Relaxed structures: amorphous Al66Si21Ti13 oxide

A learned potential made each cell by melting and quenching, and DFT then relaxed it at 0 K.

A cell of the glass, with its volume free (Al24O62Si8Ti5), relaxed in r2SCAN+rVV10:
99
Lattice="10.3307 0 0 0 10.3307 0 0 0 10.3307" pbc="T T T"
O 5.526 3.584 0.131
O 2.728 6.632 0.102
O 0.879 1.713 0.228
O 8.974 3.036 0.171
O 5.143 9.149 0.336
O 7.641 8.449 0.682
Al 0.278 3.364 0.825
O 3.139 3.036 1.134
Al 3.814 10.042 1.051
O 5.119 6.213 1.249
O 0.035 7.67 1.166
Al 9.197 9.029 1.251
O 8.674 0.66 1.555
O 10.11 4.95 1.611
Ti 3.357 6.928 1.996
Si 0.253 6.434 2.132
O 3.222 8.742 2.269
O 7.276 4.904 2.449
O 3.6 0.805 2.525
O 10.005 2.742 2.522
Si 3.462 2.497 2.634
O 1.809 6.291 2.592
Al 5.885 5.87 2.815
Si 8.938 1.53 2.913
O 4.846 3.231 2.97
O 9.084 8.858 3.034
Ti 8.884 4.337 3.078
O 7.67 2.529 3.186
O 2.205 2.782 3.534
O 9.722 6.299 3.541
O 4.258 6.264 3.552
Al 7.581 8.48 3.838
Al 2.962 9.889 3.826
O 6.472 7.143 3.901
O 6.439 9.851 3.861
Al 6.183 2.904 3.987
O 9.292 0.797 4.264
O 1.321 9.726 4.42
Al 9.836 9.503 4.629
O 4.156 8.896 4.723
O 9.227 4.273 4.852
Al 4.931 7.3 4.934
O 5.458 1.716 5.059
Al 1.737 3.17 5.119
O 6.404 4.225 5.092
Al 10.247 5.696 5.141
O 1.505 4.947 5.193
Ti 5.494 10.195 5.275
O 3.19 0.809 5.399
O 8.394 8.592 5.378
O 0.737 1.954 5.932
Al 1.555 0.338 6.102
O 3.196 3.494 6.151
O 4.09 6.414 6.262
O 0.166 6.943 6.282
O 7.124 0.22 6.386
Al 4.258 2.13 6.365
Al 2.805 5.231 6.369
O 5.881 8.145 6.45
O 0.076 9.58 6.492
Si 6.907 3.97 6.597
O 7.976 2.696 6.87
Al 7.469 8.878 6.92
Al 9.74 2.426 7.024
O 7.329 5.376 7.235
O 5.693 3.037 7.33
Si 10.222 8.137 7.309
O 10.312 3.99 7.422
O 4.803 0.754 7.456
Al 4.882 7.207 7.734
Ti 6.66 1.319 7.786
O 2.139 0.478 7.852
O 1.947 5.598 7.924
O 8.65 7.942 7.86
O 3.764 8.474 8.329
O 9.76 1.336 8.408
Si 0.478 4.98 8.539
O 0.939 8.3 8.512
Al 8.043 6.288 8.587
O 6.854 9.707 8.628
Al 3.683 10.288 8.62
O 4.474 5.747 8.776
O 3.397 3.416 8.965
O 9.714 6.014 8.966
O 6.338 7.285 9.076
Ti 0.886 0.404 9.367
Al 2.887 5.076 9.376
Al 2.37 8.022 9.406
O 7.226 1.75 9.507
O 7.35 5.138 9.824
O 1.191 4.362 9.891
Si 6.515 8.755 9.934
Al 5.689 5.64 10.032
O 4.219 1.104 10.061
Al 8.908 1.249 10.119
O 9.74 9.899 10.076
Si 4.124 2.736 10.188
Al 7.299 3.439 10.221
O 2.495 9.667 10.16

A cell of the glass, with its volume free (Al26O65Si8Ti5), relaxed in r2SCAN+rVV10:
104
Lattice="10.4523 0 0 0 10.4523 0 0 0 10.4523" pbc="T T T"
O 0.441 5.061 0.183
Si 6.139 10.221 0.161
Ti 6.732 5.105 0.345
O 3.973 2.92 0.441
O 1.133 2.455 0.542
O 6.27 8.683 0.671
O 9.282 8.531 0.8
O 4.963 5.722 0.997
O 7.364 6.615 1.025
O 6.142 1.053 1.075
Ti 0.324 9.334 1.135
Al 2.751 7.04 1.227
O 6.74 3.817 1.545
Al 3.919 4.385 1.573
Al 5.685 7.331 1.648
Al 4.791 1.899 1.822
O 9.465 3.826 1.762
O 2.435 5.304 1.77
O 1.388 7.96 1.893
O 4.038 8.051 1.857
O 0.087 0.407 1.969
Al 0.656 4.672 2.039
O 3.182 1.119 2.173
Al 1.333 1.643 2.226
Al 8.018 3.525 2.683
O 4.511 3.383 2.893
O 1.196 3.247 3.073
O 5.199 0.843 3.413
O 0.202 5.882 3.363
O 5.829 7.427 3.409
Al 1.147 7.359 3.527
O 7.494 9.797 3.465
O 7.548 2.16 3.682
Al 4.199 8.096 3.699
Si 3.41 0.73 3.823
O 1.678 0.804 3.849
Si 6.775 0.691 3.949
O 2.828 6.966 3.891
O 7.921 4.669 4.191
O 8.322 7.144 4.256
O 0.202 8.637 4.263
O 3.481 9.604 4.377
Al 8.713 8.936 4.489
Al 6.666 6.34 4.558
Al 4.471 3.62 4.695
Al 9.425 5.772 4.711
Al 1.366 3.567 4.802
O 5.111 5.365 4.752
Al 0.64 10.304 4.82
O 9.451 0.21 4.94
O 3.553 1.884 5.015
O 2.839 4.451 5.04
Al 7.612 3.344 5.429
Al 3.459 6.074 5.387
O 10.346 4.383 5.454
O 6.739 0.643 5.588
O 5.887 3.002 5.648
O 4.304 7.787 5.71
O 1.881 7.252 6.135
Al 2.859 8.834 6.13
O 8.798 2.264 6.193
O 1.203 2.423 6.165
O 6.781 6.769 6.323
O 8.288 9.067 6.295
O 1.737 10.281 6.263
Al 8.439 0.445 6.38
O 9.674 6.703 6.363
Al 2.733 1.615 6.725
Al 10.164 3.18 6.798
Al 5.915 1.678 6.908
O 7.877 4.428 6.925
Si 0.617 7.036 7.149
Al 5.285 7.167 7.097
Al 8.195 7.541 7.108
O 4.492 0.608 7.197
O 3.645 3.119 7.229
O 4.074 5.823 7.213
O 7.355 1.028 7.87
O 0.417 8.421 7.927
O 3.023 9.121 7.95
O 5.531 8.585 8.043
O 9.718 0.337 8.085
O 0.91 5.781 8.102
O 5.935 3.07 8.222
Si 7.106 4.249 8.295
Ti 4.281 4.323 8.252
Si 4.481 9.78 8.254
Ti 1.116 10.067 8.363
O 2.213 1.344 8.509
O 10.329 3.302 8.542
O 8.112 7.371 8.804
O 5.992 5.353 8.905
Si 8.44 0.724 9.038
O 2.618 4.261 9.312
O 8.06 4.232 9.631
Si 1.572 5.545 9.551
O 4.787 10.391 9.717
O 7.603 9.998 9.816
Al 2.479 2.502 9.864
O 2.44 6.817 9.987
O 1.243 9.877 10.094
O 8.848 1.744 10.198
Ti 9.833 3.285 10.237
Al 7.887 8.072 10.348

A cell of the glass, with its volume free (Al24O62Si8Ti5), relaxed in r2SCAN+rVV10:
99
Lattice="10.3111 0 0 0 10.3111 0 0 0 10.3111" pbc="T T T"
Si 0.543 5.164 0.101
O 7.515 3.074 0.172
O 4.253 9.502 0.439
O 1.23 9.696 0.431
O 9.257 4.951 0.594
O 7.981 7.63 0.721
O 6.909 10.102 0.868
O 10.168 1.634 0.985
Ti 6.4 1.712 1.002
O 4.88 3.076 0.983
O 2.588 1.499 1.147
Al 9.017 3.053 1.298
O 1.291 5.76 1.513
Al 5.418 4.673 1.644
Al 8.349 6.134 1.568
Al 2.794 6.729 1.669
Si 7.418 8.792 1.704
Si 3.789 2.25 1.905
Al 1.246 2.293 2.094
O 4.971 1.077 2.232
O 6.798 5.685 2.22
O 4.295 5.96 2.173
Al 4.427 9.539 2.2
O 0.037 3.606 2.369
O 3.084 8.301 2.376
O 5.917 8.403 2.376
O 7.882 2.192 2.477
O 2.839 3.251 2.801
O 8.531 9.028 2.784
Al 0.581 5.169 3.093
O 9.316 6.068 3.107
Al 5.6 6.765 3.148
O 5.451 3.854 3.288
O 1.189 1.671 3.78
O 1.1 9.191 3.936
O 3.963 9.89 3.871
O 1.901 6.579 3.954
Al 9.672 9.232 4.035
Al 8.233 1.903 4.206
Ti 2.643 8.464 4.21
O 6.933 6.992 4.454
O 9.162 0.468 4.617
Si 5.295 3.119 4.649
O 0.923 4.355 4.636
Al 8.591 6.442 4.684
O 4.558 7.278 4.651
O 4.018 2.078 4.835
Ti 2.069 2.746 4.864
O 6.649 2.161 5.014
O 9.435 7.89 5.197
O 9.232 2.71 5.496
Al 1.836 5.641 5.474
Si 5.882 7.74 5.509
Ti 4.566 0.21 5.551
O 5.997 9.351 5.552
O 2.956 4.417 5.935
O 8.839 5.302 5.934
O 5.426 3.992 6.027
Al 10.058 1.032 6.094
O 3.162 9.568 6.114
O 1.49 1.69 6.373
O 0.51 9.729 6.61
Si 9.151 3.899 6.656
O 1.336 6.822 6.721
Al 0.022 8.049 6.717
Al 6.413 2.661 6.887
O 6.239 7.096 6.93
O 5.248 1.296 7.031
O 8.7 0.803 7.241
Al 4.057 4.317 7.314
Al 2.029 10.248 7.413
O 0.174 3.822 7.527
O 7.836 3.463 7.584
O 8.953 8.317 7.849
O 3.713 5.906 8.108
O 3.091 3.051 8.21
O 5.49 3.416 8.345
Si 8.507 9.912 8.252
Ti 7.241 7.416 8.422
O 2.095 8.646 8.431
Al 1.338 2.909 8.476
Al 2.137 6.878 8.488
O 6.957 9.533 8.479
O 3.314 0.414 8.632
Al 4.383 1.839 8.555
O 0.881 1.208 8.825
O 7.655 5.781 8.819
Al 6.87 4.226 9.187
O 0.696 6.236 9.257
O 5.666 7.81 9.451
Al 4.6 6.426 9.585
O 5.602 1.177 9.732
O 9.151 10.18 9.701
Al 5.737 9.643 9.76
Al 2.733 9.513 9.877
O 1.144 3.721 10.067
Si 0.248 0.503 10.17
O 5.618 5.166 10.22
O 3.075 7.009 10.245

A cell of the glass, with its volume free (Al26O65Si8Ti5), relaxed in r2SCAN+rVV10:
104
Lattice="10.6756 0 0 0 10.6756 0 0 0 10.6756" pbc="T T T"
O 1.214 3.2 0.013
Al 4.702 5.742 0.028
O 4.538 9.865 0.023
Al 4.638 0.898 0.334
Al 9.305 0.544 0.443
Al 1.682 1.341 0.496
O 3.441 4.631 0.617
O 1.951 10.132 0.803
Si 8.299 3.569 1.188
Si 2.079 3.985 1.167
O 5.807 5.784 1.407
Ti 3.515 8.786 1.389
O 9.264 2.264 1.508
O 8.959 4.978 1.619
O 2.315 7.481 1.709
O 8.029 7.996 1.695
O 6.873 3.297 1.844
O 2.336 2.497 1.942
O 4.769 1.101 2.006
O 1.19 4.887 2.113
O 5.17 8.23 2.208
O 9.446 10.552 2.168
Al 6.584 7.14 2.434
O 10.498 7.244 2.375
Al 10.301 5.482 2.542
Al 5.871 4.459 2.619
Al 9.434 8.787 2.672
Al 3.737 2.067 2.926
Si 1.29 7.719 2.934
Al 9.232 1.389 3.089
O 0.862 9.254 3.317
O 3.402 9.279 3.253
O 4.592 3.544 3.588
O 6.532 5.681 3.706
O 7.782 1.352 3.929
Al 4.983 8.771 3.948
O 2.607 1.03 4.023
O 10.529 2.311 4.018
O 6.657 8.125 4.086
O 9.949 5.031 4.162
Al 2.143 9.984 4.204
O 1.818 6.988 4.286
O 9.313 8.611 4.359
O 5.228 10.347 4.797
Al 6.665 0.724 4.995
Al 1.426 2.08 5.003
Si 10.129 3.701 4.976
O 4.609 7.318 5.169
Al 7.915 8.476 5.235
Al 6.201 6.3 5.315
Al 4.649 3.598 5.458
O 5.502 1.942 5.637
O 3.094 2.551 5.706
Ti 2.936 6.754 5.683
Ti 3.961 0.753 5.824
O 0.902 3.643 5.782
O 3.3 4.995 5.831
O 2.845 9.733 5.804
O 8.859 3.323 5.852
O 7.599 10.115 5.919
O 0.889 0.872 6.149
O 5.854 4.76 6.222
O 7.502 7.049 6.257
Al 2.446 3.825 6.969
O 2.284 7.558 7.219
O 10.266 6.875 7.401
Al 8.683 3.412 7.537
Si 8.095 10.186 7.493
O 3.798 0.559 7.579
Al 2.838 9.345 7.583
O 9.365 0.47 7.696
Al 8.537 6.978 7.726
O 4.216 3.394 7.751
Ti 0.434 1.024 7.858
Al 5.763 4.252 7.972
O 8.404 5.102 8.048
O 8.417 8.719 7.953
O 6.79 0.245 8.112
O 7.072 2.855 8.11
O 1.9 2.448 8.172
O 1.797 4.952 8.179
O 10.145 2.837 8.303
O 4.37 8.8 8.268
Ti 0.954 6.693 8.463
O 1.43 10.145 8.458
Al 3.652 1.975 8.674
Si 6.886 1.517 9.1
Al 0.779 3.753 9.081
O 5.548 5.329 9.258
O 5.395 1.775 9.667
Si 8.914 5.238 9.654
O 10.529 5.222 9.661
O 8.489 6.792 9.717
Si 5.026 8.629 9.708
O 1.044 7.901 9.752
O 6.592 8.561 9.932
Al 0.717 9.604 10.146
O 0.213 0.812 10.293
O 7.888 1.15 10.274
O 3.153 1.488 10.273
O 8.222 3.905 10.256
O 4.186 7.461 10.543
O 9.535 9.439 10.548
Al 8.169 8.291 10.59

A cell of the glass, with its volume free (Al26O65Si8Ti5), relaxed in r2SCAN+rVV10:
104
Lattice="10.6079 0 0 0 10.6079 0 0 0 10.6079" pbc="T T T"
O 9.729 9.161 0.075
Al 3.845 0.631 0.206
Al 10.547 5.016 0.221
Al 1.373 2.172 0.302
O 7.695 7.555 0.37
Si 5.603 3.669 0.486
O 3.264 6.798 0.497
O 8.901 4.225 0.688
O 1.079 3.801 1.053
O 3.266 9.688 1.122
O 10.111 6.784 1.188
O 6.746 2.796 1.287
Al 4.146 8.016 1.385
O 6.935 10.08 1.434
O 4.755 1.236 1.536
O 4.509 4.137 1.498
O 1.539 1.031 1.605
Si 2.084 10.262 2.199
Ti 8.219 3.512 2.312
Ti 6.285 1.044 2.368
O 1.017 9.126 2.404
O 5.631 7.844 2.484
Al 10.402 7.947 2.556
Al 1.298 3.811 2.828
Al 7.102 8.806 2.828
O 10.093 3.257 2.917
O 2.449 5.221 2.999
Al 3.928 4.229 3.052
O 7.66 4.954 3.076
O 2.821 2.817 3.175
O 8.86 8.537 3.25
O 3.509 7.501 3.31
O 7.64 1.968 3.435
O 2.93 0.071 3.534
O 0.672 6.867 3.664
Si 2.271 6.632 3.834
O 6.541 10.222 3.862
Si 3.458 1.515 4.013
O 5.096 1.709 3.968
Al 5.249 6.98 4.07
O 4.943 4.966 4.278
O 7.057 7.234 4.378
Si 10.134 3.177 4.563
O 0.766 4.256 4.684
Al 7.935 5.637 4.701
O 10.562 1.723 4.964
Ti 6.779 1.09 5.088
O 8.857 3.979 5.139
Al 8.772 8.174 5.092
O 9.385 6.514 5.264
O 3.018 1.868 5.474
Al 0.45 5.887 5.455
O 2.226 6.439 5.47
O 10.191 9.155 5.599
O 8.353 0.551 5.786
Al 5.525 4.209 5.82
O 4.809 7.095 5.816
O 6.643 2.77 5.908
O 6.989 5.196 6.161
O 2.361 8.974 6.158
Al 9.945 1.081 6.479
O 7.587 8.374 6.562
Si 0.854 9.291 6.613
Al 8.032 3.654 6.722
Al 3.34 7.661 6.769
O 0.96 0.341 6.912
O 6.148 0.275 6.864
Al 2.319 1.466 6.949
Al 6.028 7.523 7.052
O 9.648 2.768 7.168
O 0.357 5.443 7.199
O 4.772 4.007 7.374
Ti 7.728 10.031 7.381
O 4.752 8.727 7.6
O 1.939 2.985 7.786
Al 0.388 3.775 7.835
O 9.342 0.165 7.943
O 3.716 1.168 7.914
O 0.468 8.409 7.899
Al 4.824 10.449 7.99
O 2.703 6.923 8.283
O 7.603 3.878 8.445
O 6.14 6.424 8.448
Al 0.509 6.769 8.433
Al 3.64 3.022 8.739
Al 5.914 4.567 8.666
O 7.404 9.604 9.085
O 9.533 6.712 9.296
O 10.321 3.86 9.423
O 3.537 4.697 9.464
O 5.328 2.99 9.639
Si 2.828 6.096 9.729
O 5.079 10.602 9.749
Ti 9.537 0.233 9.797
Al 8.672 3.276 9.756
O 0.398 1.162 9.854
O 1.193 5.914 9.877
O 8.424 1.591 10.179
O 2.958 2.025 10.191
Al 6.345 6.791 10.192
O 6.262 5.066 10.494
Al 6.336 9.562 10.461
Si 9.259 7.611 10.598
O 5.307 8.145 10.582

A cell of the glass, with its volume free (Al24O62Si8Ti5), relaxed in r2SCAN+rVV10:
99
Lattice="10.2847 0 0 0 10.2847 0 0 0 10.2847" pbc="T T T"
O 6.801 1.765 0.168
O 7.734 7.617 0.619
Al 3.449 8.342 0.593
O 5.934 5.837 0.674
O 2.347 7.018 0.708
O 2.369 9.778 0.661
Al 4.441 1.929 0.781
Al 8.403 2.175 0.796
Si 0.813 6.701 0.779
Al 6.159 4.13 0.964
O 2.759 2.197 1.124
O 7.887 3.874 1.219
O 6.571 9.853 1.342
O 10.227 8.044 1.358
Ti 1.301 1.357 1.479
O 10.014 2.547 1.523
O 4.895 7.852 1.47
O 0.347 5.449 1.704
Al 6.734 8.281 2.103
Si 5.115 6.264 2.197
O 10.05 0.054 2.293
Ti 9.296 4.372 2.363
O 5.124 1.922 2.46
O 5.333 4.521 2.507
O 7.959 1.492 2.551
Al 6.419 0.734 2.702
Si 9.904 8.813 2.794
O 3.588 6.28 2.885
O 6.281 6.928 3.204
O 8.371 8.333 3.218
Al 9.599 1.564 3.338
O 1.202 1.754 3.325
O 8.231 5.394 3.426
O 2.859 3.729 3.539
O 5.94 9.529 3.574
Al 4.791 3.27 3.744
O 9.276 3.294 3.933
O 0.728 8.456 3.878
Si 2.957 5.301 3.985
Al 7.771 6.935 4.444
Al 2.204 2.413 4.66
O 6.351 3.225 4.726
O 1.619 5.87 4.696
Al 7.827 4.221 4.779
O 4.279 4.958 4.935
O 9.405 0.724 4.958
O 4.063 2.155 5.135
Si 5.905 9.525 5.188
O 9.373 6.624 5.297
Al 0.671 7.391 5.263
O 6.561 0.735 5.45
O 2.021 0.784 5.491
O 6.776 5.701 5.534
O 6.941 8.396 5.81
O 4.48 9.507 5.922
Al 0.492 0.098 5.951
O 1.376 3.371 6.014
Si 5.281 5.444 6.11
Al 8.146 1.003 6.18
Ti 0.286 4.915 6.201
Al 3.559 0.698 6.31
Al 5.744 2.387 6.272
O 8.827 4.289 6.282
O 0.55 8.713 6.491
O 4.476 6.738 6.702
O 7.447 2.41 7.034
O 0.925 6.385 7.045
O 5.253 4.113 7.138
O 0.143 1.233 7.304
O 4.843 1.363 7.433
O 8.438 10.087 7.391
Al 7.337 8.625 7.604
O 2.821 0.115 7.978
Al 0.099 7.662 7.98
Ti 1.161 2.679 8.068
Ti 8.449 3.656 8.103
O 0.094 4.141 8.112
Si 4.552 7.019 8.319
O 2.808 3.121 8.41
O 6.182 7.221 8.423
O 8.597 7.702 8.405
Al 4.544 10.21 8.517
Al 9.486 0.573 8.74
Al 4.255 4.041 8.686
O 6.3 9.711 8.676
O 7.579 4.886 9.03
O 3.981 5.715 9.01
O 3.935 8.372 9.035
O 0.271 9.215 9.035
O 8.909 2.28 9.261
Al 1.77 10.121 9.336
O 0.092 6.77 9.623
O 0.877 1.331 9.671
Al 7.115 6.46 9.723
O 8.428 10.113 10.04
Si 6.677 0.182 10.119
Al 9.161 8.372 10.115
O 4.778 0.458 10.178
O 4.936 3.401 10.189
